Relaxed surfaces of MgCaTe2 (R-3m)

Miller indices refer to the conventional cell with roughly a = 4.3 Å, c = 21.1 Å. A slab's termination, or an adsorbate's site, needn't be the most stable one. Unless it was free, the lattice is the bulk crystal's, which may come from another functional.

A (10-14) slab (5 Ca, 5 Mg and 10 Te atoms), relaxed in r2SCAN+rVV10:
20
Lattice="4.3354 0 0 0 8.6946 0 0 0 27.4566" pbc="T T F"
Te 0 4.492 7.423
Ca 2.168 2.179 7.638
Te 0 8.569 7.558
Mg 2.168 6.511 7.82
Mg 0 0.02 10.545
Ca 0 4.349 10.621
Te 2.168 6.642 10.641
Te 2.168 2.064 10.726
Te 0 0.108 13.647
Mg 2.168 2.162 13.728
Ca 2.168 6.509 13.728
Te 0 4.216 13.809
Te 2.168 2.259 16.731
Te 2.168 6.377 16.816
Ca 0 8.67 16.835
Mg 0 4.304 16.912
Mg 2.168 6.507 19.636
Ca 2.168 2.145 19.818
Te 0 4.449 19.898
Te 0 8.526 20.034

A (10-17) slab (14 Ca, 14 Mg and 28 Te atoms), relaxed in r2SCAN+rVV10:
56
Lattice="8.6708 0 0 -2.1677 11.282 0 0 0 31.5802" pbc="T T F"
Te 4.289 9.04 7.906
Te 0.053 9.065 7.904
Mg 6.497 10.48 8.122
Ca 6.523 6.996 8.747
Ca 2.15 7.021 8.782
Te 0.008 4.777 9.31
Te 4.329 4.853 9.308
Mg 2.249 3.014 10.125
Mg 6.421 3.018 10.12
Te -0.004 0.963 10.242
Te 4.338 0.99 10.308
Ca 0.08 10.006 10.945
Ca 4.254 9.995 10.937
Te 6.508 7.861 11.748
Te 2.164 7.808 11.776
Mg -0.019 5.822 12.129
Mg 4.356 5.837 12.149
Te 2.146 3.835 12.805
Te 6.523 3.836 12.805
Ca 0.004 1.603 13.449
Ca 4.331 1.625 13.406
Te 0.001 10.724 14.081
Te 4.334 10.723 14.074
Mg 2.167 8.729 14.648
Mg 6.504 8.729 14.617
Te -0.001 6.743 15.091
Te 4.337 6.739 15.086
Ca 2.169 4.563 15.786
Ca 6.502 4.564 15.794
Te 0.001 2.383 16.489
Te 4.334 2.388 16.494
Mg 6.504 0.397 16.932
Mg 2.167 0.397 16.964
Te 2.169 9.685 17.506
Te 6.502 9.684 17.499
Ca -0.004 7.523 18.132
Ca 4.34 7.502 18.175
Te 2.147 5.29 18.775
Te 6.525 5.291 18.775
Mg 4.314 3.289 19.431
Mg 0.019 3.304 19.451
Te 2.163 1.265 19.832
Te 6.507 1.318 19.804
Ca 2.249 10.413 20.644
Ca 6.423 10.402 20.636
Te 4.333 8.136 21.272
Te 0.004 8.163 21.338
Mg 2.25 6.108 21.46
Mg 6.421 6.112 21.456
Te -0.008 4.349 22.27
Te 4.342 4.273 22.272
Ca 2.148 2.13 22.833
Ca 6.521 2.105 22.798
Mg 0.006 9.929 23.458
Te 4.381 0.086 23.674
Te 8.618 0.061 23.676

A (21-34) slab (8 Ca, 8 Mg and 16 Te atoms), relaxed in r2SCAN+rVV10:
32
Lattice="7.5366 0 0 2.4939 11.1959 0 0 0 24.6898" pbc="T T F"
Te 2.431 4.631 7.424
Te 7.846 10.048 7.391
Ca 3.891 1.749 7.631
Mg 9.027 7.377 7.964
Te 6.421 2.784 8.845
Te 3.775 8.497 8.944
Ca 4.902 5.567 9.015
Mg 9.818 11.117 9.143
Mg 1.343 3.952 10.043
Ca 6.387 9.56 10.126
Te 2.346 1.142 10.2
Te 7.61 6.657 10.285
Ca 5.024 2.253 11.607
Mg 2.588 7.842 11.569
Te 3.592 5.069 11.766
Te 8.856 10.566 11.762
Te 7.685 3.331 12.923
Te 4.915 9.03 12.927
Mg 1.153 0.558 13.121
Ca 6.253 6.147 13.083
Te 3.668 1.743 14.404
Te 8.932 7.258 14.49
Mg 2.397 4.448 14.647
Ca 7.384 10.036 14.564
Mg 3.954 8.479 15.546
Ca 6.375 2.833 15.674
Te 9.996 11.099 15.745
Te 4.856 5.616 15.844
Mg 2.25 1.023 16.725
Ca 7.387 6.651 17.058
Te 1.31 3.769 17.266
Te 5.926 9.548 17.298
